Relaxed structures from a DFT study of N(CH3)2 adsorbed on Si-terminated tetragonal MoSi2(112) precovered with 14.5 Si per nm²

They can include metastable forms and reference structures, such as a clean host or a free molecule. Learned potentials proposed many of the starting structures, and made any amorphous part.

A slab (C2H6Mo24NSi78), relaxed in rev-vdW-DF2 with the first 48 atoms held:
111
Lattice="12.8556 0 0 -3.222 9.6417 0 0 0 27.5" pbc="T T F"
Si 3.178 3.18 6
Si 9.606 3.18 6
Si -0.039 6.394 6
Si 6.389 6.394 6
Si 3.172 9.608 6
Si 9.6 9.608 6
Si 5.609 2.397 6.673
Si 12.036 2.397 6.673
Si 2.392 5.611 6.673
Si 8.82 5.611 6.673
Si -0.825 8.825 6.673
Si 5.603 8.825 6.673
Mo 1.581 1.583 7.321
Mo 8.009 1.583 7.321
Mo 4.793 4.797 7.321
Mo 11.22 4.797 7.321
Mo 1.576 8.011 7.321
Mo 8.004 8.011 7.321
Si 3.982 0.769 7.968
Si 10.41 0.769 7.968
Si 0.765 3.983 7.968
Si 7.193 3.983 7.968
Si 3.977 7.197 7.968
Si 10.404 7.197 7.968
Si 3.196 3.199 8.641
Si 9.624 3.199 8.641
Si -0.02 6.413 8.641
Si 6.407 6.413 8.641
Si 3.191 9.627 8.641
Si 9.619 9.627 8.641
Mo 5.597 2.385 9.289
Mo 12.024 2.385 9.289
Mo 2.38 5.599 9.289
Mo 8.808 5.599 9.289
Mo -0.836 8.813 9.289
Mo 5.591 8.813 9.289
Si 1.57 1.571 9.937
Si 7.997 1.571 9.937
Si 4.781 4.785 9.937
Si 11.209 4.785 9.937
Si 1.564 7.999 9.937
Si 7.992 7.999 9.937
Si 4 0.787 10.609
Si 10.428 0.787 10.609
Si 0.784 4.001 10.609
Si 7.212 4.001 10.609
Si 3.995 7.215 10.609
Si 10.423 7.215 10.609
Mo 6.413 6.407 11.223
Mo 3.186 3.199 11.275
Mo 9.609 3.184 11.294
Mo 3.182 9.614 11.277
Mo 9.611 9.629 11.295
Mo -0.026 6.401 11.364
Si 5.615 2.391 11.886
Si 12.001 2.38 11.947
Si 2.388 5.586 11.942
Si 8.778 5.613 11.93
Si -0.851 8.825 11.918
Si 5.597 8.793 11.922
Si 4.84 4.849 12.444
Si 11.175 4.813 12.475
Si 1.582 1.611 12.626
Si 7.977 1.581 12.565
Si 1.642 8.049 12.603
Si 8.027 8.009 12.559
Mo 4.006 0.819 13.185
Mo 7.189 4.016 13.219
Mo 4.055 7.166 13.197
Mo 10.382 0.76 13.293
Mo 0.732 4.026 13.311
Mo 10.424 7.219 13.304
Si 3.157 3.22 13.805
Si -3.209 9.638 13.848
Si 6.291 0.067 13.919
Si 9.573 3.189 13.888
Si 0.069 6.546 13.961
Si 8.105 6.133 14.43
Si 6.178 7.978 14.383
Si 5.409 2.705 14.5
Si -0.613 8.856 14.543
Si 5.568 5.521 14.646
Si -0.422 2.243 14.708
Si 2.354 6.003 14.661
Si -1.519 4.906 14.809
Si 8.365 0.927 14.974
Si 3.722 8.224 15.608
Si 3.436 1.461 15.704
Si 7.645 3.06 15.692
Si 1.826 3.463 15.8
Si 9.612 7.987 15.801
Si 7.636 9.54 15.783
Si 9.843 3.959 16.425
Si 11.322 2.015 16.83
Si 4.693 4.647 16.801
Si 8.663 6.037 16.82
Si -1.495 9.344 16.78
Si 5.478 2.398 16.936
Si 5.736 8.554 16.864
Si 2.449 5.429 16.979
Si 0.762 1.845 17.145
Si 6.34 6.268 17.098
H -1.214 6.675 17.613
H 0.429 6.942 18.249
N -0.827 8.662 18.218
C -0.634 7.228 18.368
H 2.91 0.877 19.079
H 1.015 9.326 19.057
C -0.078 9.45 19.186
H -0.968 6.896 19.368
H -0.341 9.138 20.212

A slab (Mo24Si78), relaxed in rev-vdW-DF2 with the first 48 atoms held:
102
Lattice="12.8556 0 0 -3.222 9.6417 0 0 0 27.5" pbc="T T F"
Si 3.178 3.18 6
Si 9.606 3.18 6
Si -0.039 6.394 6
Si 6.389 6.394 6
Si 3.172 9.608 6
Si 9.6 9.608 6
Si 5.609 2.397 6.673
Si 12.036 2.397 6.673
Si 2.392 5.611 6.673
Si 8.82 5.611 6.673
Si -0.825 8.825 6.673
Si 5.603 8.825 6.673
Mo 1.581 1.583 7.321
Mo 8.009 1.583 7.321
Mo 4.793 4.797 7.321
Mo 11.22 4.797 7.321
Mo 1.576 8.011 7.321
Mo 8.004 8.011 7.321
Si 3.982 0.769 7.968
Si 10.41 0.769 7.968
Si 0.765 3.983 7.968
Si 7.193 3.983 7.968
Si 3.977 7.197 7.968
Si 10.404 7.197 7.968
Si 3.196 3.199 8.641
Si 9.624 3.199 8.641
Si -0.02 6.413 8.641
Si 6.407 6.413 8.641
Si 3.191 9.627 8.641
Si 9.619 9.627 8.641
Mo 5.597 2.385 9.289
Mo 12.024 2.385 9.289
Mo 2.38 5.599 9.289
Mo 8.808 5.599 9.289
Mo -0.836 8.813 9.289
Mo 5.591 8.813 9.289
Si 1.57 1.571 9.937
Si 7.997 1.571 9.937
Si 4.781 4.785 9.937
Si 11.209 4.785 9.937
Si 1.564 7.999 9.937
Si 7.992 7.999 9.937
Si 4 0.787 10.609
Si 10.428 0.787 10.609
Si 0.784 4.001 10.609
Si 7.212 4.001 10.609
Si 3.995 7.215 10.609
Si 10.423 7.215 10.609
Mo 6.41 6.407 11.221
Mo 3.182 3.199 11.282
Mo 9.61 3.191 11.289
Mo 3.184 9.615 11.281
Mo 9.608 9.627 11.281
Mo -0.023 6.4 11.358
Si 5.611 2.391 11.893
Si 12.013 2.385 11.926
Si 8.779 5.618 11.925
Si -0.849 8.824 11.919
Si 5.593 8.789 11.926
Si 2.387 5.583 11.955
Si 4.838 4.849 12.456
Si 11.18 4.818 12.474
Si 1.577 1.599 12.64
Si 7.982 1.589 12.561
Si 8.021 8.017 12.565
Si 1.641 8.052 12.612
Mo 4.007 0.809 13.185
Mo 7.197 4.026 13.22
Mo 4.053 7.165 13.201
Mo 10.386 0.784 13.278
Mo 0.714 4.02 13.311
Mo 10.437 7.228 13.292
Si 3.163 3.192 13.82
Si 9.611 9.63 13.835
Si 6.3 0.077 13.925
Si 9.586 3.208 13.878
Si 0.069 6.542 13.945
Si 8.116 6.167 14.413
Si 6.183 7.985 14.396
Si 5.42 2.729 14.503
Si -0.592 2.262 14.647
Si -0.664 8.873 14.576
Si 5.582 5.537 14.655
Si 2.338 6.031 14.7
Si -1.54 4.909 14.824
Si 8.39 0.954 14.985
Si 3.72 8.221 15.605
Si 3.478 1.408 15.721
Si 7.676 3.092 15.7
Si 1.817 3.436 15.763
Si 9.747 8.074 15.827
Si 7.67 9.613 15.777
Si 9.838 4.034 16.521
Si 0.79 1.504 16.682
Si 4.679 4.675 16.796
Si 8.674 6.136 16.779
Si 5.753 8.595 16.831
Si 11.392 2.049 16.912
Si 5.492 2.431 16.933
Si 2.401 5.392 17.016
Si -1.132 9.146 16.966
Si 6.339 6.306 17.091
